Relaxed structures: P63/mmc MoTe2(0001) on Fm-3m ScN(100)

7 cells of MoTe2(0001) on 8 of ScN(100), with [1-100] along [011]; the film is strained by +3.7% and +2.6% in the plane and −1.9% along its normal. The learned potential PET-MAD placed the film on the substrate, for up to three pairs of terminations. DFT then relaxed up to 6 Å on each side of the interface, with the rest of the substrate held and the rest of the film rigid, and the same atoms of each slab alone.

The interface (28 Mo, 80 N, 80 Sc and 56 Te atoms), relaxed in r2SCAN+rVV10:
244
Lattice="-6.3688 0 0 -3.1844 -12.7375 0 0 0 61.44" pbc="T T F"
Sc -7.961 -11.147 6.98
Sc -4.777 -11.147 6.98
N -6.369 -9.555 6.952
N -3.184 -9.555 6.952
Sc -7.961 -7.963 6.98
Sc -4.777 -7.963 6.98
N -6.369 -6.37 6.952
N -3.184 -6.37 6.952
Sc -4.777 -4.778 6.98
Sc -1.592 -4.778 6.98
N -6.369 -3.186 6.952
N -3.184 -3.186 6.952
Sc -4.777 -1.594 6.98
Sc -1.592 -1.594 6.98
N -3.184 -0.002 6.952
N 0 -0.002 6.952
N -7.962 -11.147 9.137
N -4.778 -11.147 9.137
N -7.962 -7.962 9.137
N -4.778 -7.962 9.137
N -4.778 -4.778 9.137
N -1.594 -4.778 9.137
N -4.778 -1.593 9.137
N -1.594 -1.593 9.137
Sc -6.366 -9.553 9.153
Sc -3.182 -9.553 9.153
Sc -6.366 -6.369 9.153
Sc -3.182 -6.369 9.153
Sc -6.366 -3.184 9.153
Sc -3.182 -3.184 9.153
Sc -6.366 0 9.153
Sc -3.182 0 9.153
Sc -7.961 -11.145 11.372
Sc -4.777 -11.145 11.372
N -6.369 -9.553 11.372
N -3.184 -9.553 11.372
Sc -7.961 -7.961 11.372
Sc -4.777 -7.961 11.372
N -6.369 -6.369 11.372
N -3.184 -6.369 11.372
Sc -4.777 -4.777 11.372
Sc -1.592 -4.777 11.372
N -6.369 -3.184 11.372
N -3.184 -3.184 11.372
Sc -4.777 -1.592 11.372
Sc -1.592 -1.592 11.372
N -3.184 0 11.372
N 0 0 11.372
N -7.961 -11.145 13.624
N -4.777 -11.145 13.624
Sc -6.369 -9.553 13.624
Sc -3.184 -9.553 13.624
N -7.961 -7.961 13.624
N -4.777 -7.961 13.624
Sc -6.369 -6.369 13.624
Sc -3.184 -6.369 13.624
N -4.777 -4.777 13.624
N -1.592 -4.777 13.624
Sc -6.369 -3.184 13.624
Sc -3.184 -3.184 13.624
N -4.777 -1.592 13.624
N -1.592 -1.592 13.624
Sc -3.184 0 13.624
Sc 0 0 13.624
Sc -7.961 -11.145 15.875
Sc -4.777 -11.145 15.875
N -6.369 -9.553 15.875
N -3.184 -9.553 15.875
Sc -7.961 -7.961 15.875
Sc -4.777 -7.961 15.875
N -6.369 -6.369 15.875
N -3.184 -6.369 15.875
Sc -4.777 -4.777 15.875
Sc -1.592 -4.777 15.875
N -6.369 -3.184 15.875
N -3.184 -3.184 15.875
Sc -4.777 -1.592 15.875
Sc -1.592 -1.592 15.875
N -3.184 0 15.875
N 0 0 15.875
N -7.961 -11.145 18.127
N -4.777 -11.145 18.127
Sc -6.369 -9.553 18.127
Sc -3.184 -9.553 18.127
N -7.961 -7.961 18.127
N -4.777 -7.961 18.127
Sc -6.369 -6.369 18.127
Sc -3.184 -6.369 18.127
N -4.777 -4.777 18.127
N -1.592 -4.777 18.127
Sc -6.369 -3.184 18.127
Sc -3.184 -3.184 18.127
N -4.777 -1.592 18.127
N -1.592 -1.592 18.127
Sc -3.184 0 18.127
Sc 0 0 18.127
Sc -7.961 -11.145 20.379
Sc -4.777 -11.145 20.379
N -6.369 -9.553 20.379
N -3.184 -9.553 20.379
Sc -7.961 -7.961 20.379
Sc -4.777 -7.961 20.379
N -6.369 -6.369 20.379
N -3.184 -6.369 20.379
Sc -4.777 -4.777 20.379
Sc -1.592 -4.777 20.379
N -6.369 -3.184 20.379
N -3.184 -3.184 20.379
Sc -4.777 -1.592 20.379
Sc -1.592 -1.592 20.379
N -3.184 0 20.379
N 0 0 20.379
N -7.962 -11.146 22.61
N -4.78 -11.146 22.61
Sc -6.371 -9.553 22.618
Sc -3.187 -9.553 22.618
N -7.962 -7.961 22.61
N -4.78 -7.961 22.61
Sc -6.371 -6.369 22.619
Sc -3.187 -6.367 22.619
N -4.779 -4.776 22.611
N -1.594 -4.776 22.611
Sc -6.371 -3.186 22.62
Sc -3.187 -3.183 22.62
N -4.779 -1.593 22.611
N -1.595 -1.592 22.611
Sc -3.187 0 22.619
Sc -0.002 -0.002 22.619
Sc -7.97 -11.146 24.86
Sc -4.777 -11.146 24.86
N -6.373 -9.553 24.867
N -3.189 -9.553 24.855
Sc -7.97 -7.96 24.86
Sc -4.777 -7.96 24.86
N -6.373 -6.37 24.868
N -3.189 -6.367 24.859
Sc -4.78 -4.776 24.864
Sc -1.599 -4.776 24.864
N -6.374 -3.186 24.865
N -3.189 -3.182 24.866
Sc -4.783 -1.593 24.864
Sc -1.595 -1.593 24.864
N -3.189 0.001 24.868
N -0.005 -0.002 24.858
Sc -6.376 -12.727 27.05
N -7.973 -11.144 27.032
N -4.781 -11.143 27.035
Sc -6.375 -9.554 27.041
N -7.972 -7.962 27.033
N -4.781 -7.962 27.035
N -4.783 -4.778 27.04
N -1.601 -4.777 27.04
N -4.785 -1.59 27.039
N -1.598 -1.59 27.04
Sc -3.191 -9.553 27.059
Sc -6.376 -6.38 27.051
Sc -3.192 -6.363 27.062
Sc -6.377 -3.196 27.062
Sc -3.192 -3.173 27.061
Sc -0.007 -0.005 27.062
Te -6.441 -11.367 30.258
Te -3.234 -9.532 30.256
Te -6.44 -7.693 30.258
Te -3.238 -5.909 30.258
Te -6.431 -4.043 30.259
Te -3.248 -2.281 30.259
Te -6.422 -0.417 30.258
Mo -8.55 -11.347 32.012
Mo -5.36 -9.53 31.989
Mo -2.181 -7.716 32.012
Mo -5.359 -5.878 31.998
Mo -2.176 -4.085 32.008
Mo -5.361 -2.24 32.009
Mo -2.175 -0.445 31.997
Te -6.422 -11.353 33.748
Te -6.422 -7.709 33.749
Te -3.255 -9.531 33.76
Te -3.249 -5.897 33.762
Te -6.427 -4.066 33.758
Te -3.241 -2.259 33.757
Te -6.434 -0.428 33.762
Te -8.543 -11.349 37.135
Te -5.359 -9.529 37.135
Te -2.175 -7.71 37.135
Te -5.359 -5.89 37.135
Te -2.175 -4.07 37.135
Te -5.359 -2.251 37.135
Te -2.175 -0.431 37.135
Mo -6.423 -11.35 38.898
Mo -3.239 -9.531 38.898
Mo -6.423 -7.711 38.898
Mo -3.239 -5.891 38.898
Mo -6.423 -4.072 38.898
Mo -3.239 -2.252 38.898
Mo -6.423 -0.432 38.898
Te -8.544 -11.353 40.661
Te -5.36 -9.533 40.661
Te -2.175 -7.713 40.661
Te -5.36 -5.894 40.661
Te -2.175 -4.074 40.661
Te -5.36 -2.254 40.661
Te -2.175 -0.435 40.661
Te -6.426 -11.35 44.115
Te -3.241 -9.531 44.115
Te -6.426 -7.711 44.115
Te -3.241 -5.891 44.115
Te -6.426 -4.072 44.115
Te -3.241 -2.252 44.115
Te -6.426 -0.432 44.115
Mo -8.547 -11.35 45.877
Mo -5.363 -9.531 45.877
Mo -2.179 -7.711 45.877
Mo -5.363 -5.891 45.877
Mo -2.179 -4.072 45.877
Mo -5.363 -2.252 45.877
Mo -2.179 -0.432 45.877
Te -6.426 -11.352 47.638
Te -3.241 -9.532 47.638
Te -6.426 -7.713 47.638
Te -3.241 -5.893 47.638
Te -6.426 -4.073 47.638
Te -3.241 -2.254 47.638
Te -6.426 -0.434 47.638
Te -8.534 -11.345 51.003
Te -5.349 -9.525 51.003
Te -2.165 -7.706 51.003
Te -5.349 -5.886 51.003
Te -2.165 -4.066 51.003
Te -5.35 -2.247 51.003
Te -2.165 -0.427 51.003
Mo -6.414 -11.345 52.761
Mo -3.23 -9.526 52.761
Mo -6.414 -7.706 52.761
Mo -3.23 -5.886 52.761
Mo -6.414 -4.067 52.761
Mo -3.23 -2.247 52.761
Mo -6.414 -0.427 52.761
Te -8.533 -11.349 54.519
Te -5.349 -9.53 54.519
Te -2.164 -7.71 54.519
Te -5.349 -5.89 54.519
Te -2.164 -4.071 54.519
Te -5.349 -2.251 54.519
Te -2.164 -0.431 54.519

The strained slab of P63/mmc MoTe2(0001) alone (28 Mo and 56 Te atoms), relaxed in r2SCAN+rVV10:
84
Lattice="-6.3688 0 0 -3.1844 -12.7375 0 0 0 38.4" pbc="T T F"
Te -6.45 -11.345 7.035
Te -3.266 -9.526 7.036
Te -6.45 -7.706 7.036
Te -3.266 -5.885 7.036
Te -6.45 -4.065 7.035
Te -3.265 -2.246 7.035
Te -6.45 -0.427 7.035
Mo -8.568 -11.345 8.787
Mo -5.385 -9.525 8.787
Mo -2.2 -7.705 8.787
Mo -5.385 -5.885 8.787
Mo -2.2 -4.066 8.787
Mo -5.384 -2.246 8.787
Mo -2.199 -0.427 8.787
Te -6.45 -11.345 10.541
Te -3.266 -9.526 10.54
Te -6.45 -7.705 10.54
Te -3.266 -5.885 10.54
Te -6.45 -4.065 10.541
Te -3.265 -2.246 10.541
Te -6.45 -0.427 10.541
Te -8.561 -11.342 13.952
Te -5.377 -9.523 13.952
Te -2.192 -7.703 13.952
Te -5.377 -5.883 13.952
Te -2.192 -4.064 13.952
Te -5.377 -2.244 13.952
Te -2.192 -0.424 13.952
Mo -6.44 -11.344 15.715
Mo -3.256 -9.524 15.715
Mo -6.44 -7.705 15.715
Mo -3.256 -5.885 15.715
Mo -6.441 -4.065 15.715
Mo -3.256 -2.246 15.715
Mo -6.44 -0.426 15.715
Te -8.562 -11.346 17.478
Te -5.378 -9.526 17.478
Te -2.193 -7.707 17.478
Te -5.378 -5.887 17.478
Te -2.193 -4.067 17.478
Te -5.377 -2.248 17.478
Te -2.193 -0.428 17.478
Te -6.443 -11.344 20.932
Te -3.259 -9.524 20.932
Te -6.443 -7.705 20.932
Te -3.259 -5.885 20.932
Te -6.443 -4.065 20.932
Te -3.259 -2.245 20.932
Te -6.443 -0.426 20.932
Mo -8.565 -11.344 22.694
Mo -5.381 -9.524 22.694
Mo -2.196 -7.705 22.694
Mo -5.381 -5.885 22.694
Mo -2.196 -4.065 22.694
Mo -5.381 -2.246 22.694
Mo -2.196 -0.426 22.694
Te -6.443 -11.345 24.455
Te -3.259 -9.526 24.455
Te -6.443 -7.706 24.455
Te -3.259 -5.887 24.455
Te -6.443 -4.067 24.455
Te -3.259 -2.247 24.455
Te -6.443 -0.428 24.455
Te -8.552 -11.338 27.82
Te -5.367 -9.519 27.82
Te -2.183 -7.699 27.82
Te -5.367 -5.879 27.82
Te -2.183 -4.06 27.82
Te -5.367 -2.24 27.82
Te -2.183 -0.421 27.82
Mo -6.432 -11.339 29.578
Mo -3.248 -9.519 29.578
Mo -6.432 -7.7 29.578
Mo -3.248 -5.88 29.578
Mo -6.432 -4.06 29.578
Mo -3.248 -2.241 29.578
Mo -6.432 -0.421 29.578
Te -8.551 -11.343 31.335
Te -5.367 -9.523 31.335
Te -2.182 -7.703 31.335
Te -5.367 -5.884 31.335
Te -2.182 -4.064 31.335
Te -5.367 -2.244 31.335
Te -2.182 -0.425 31.335
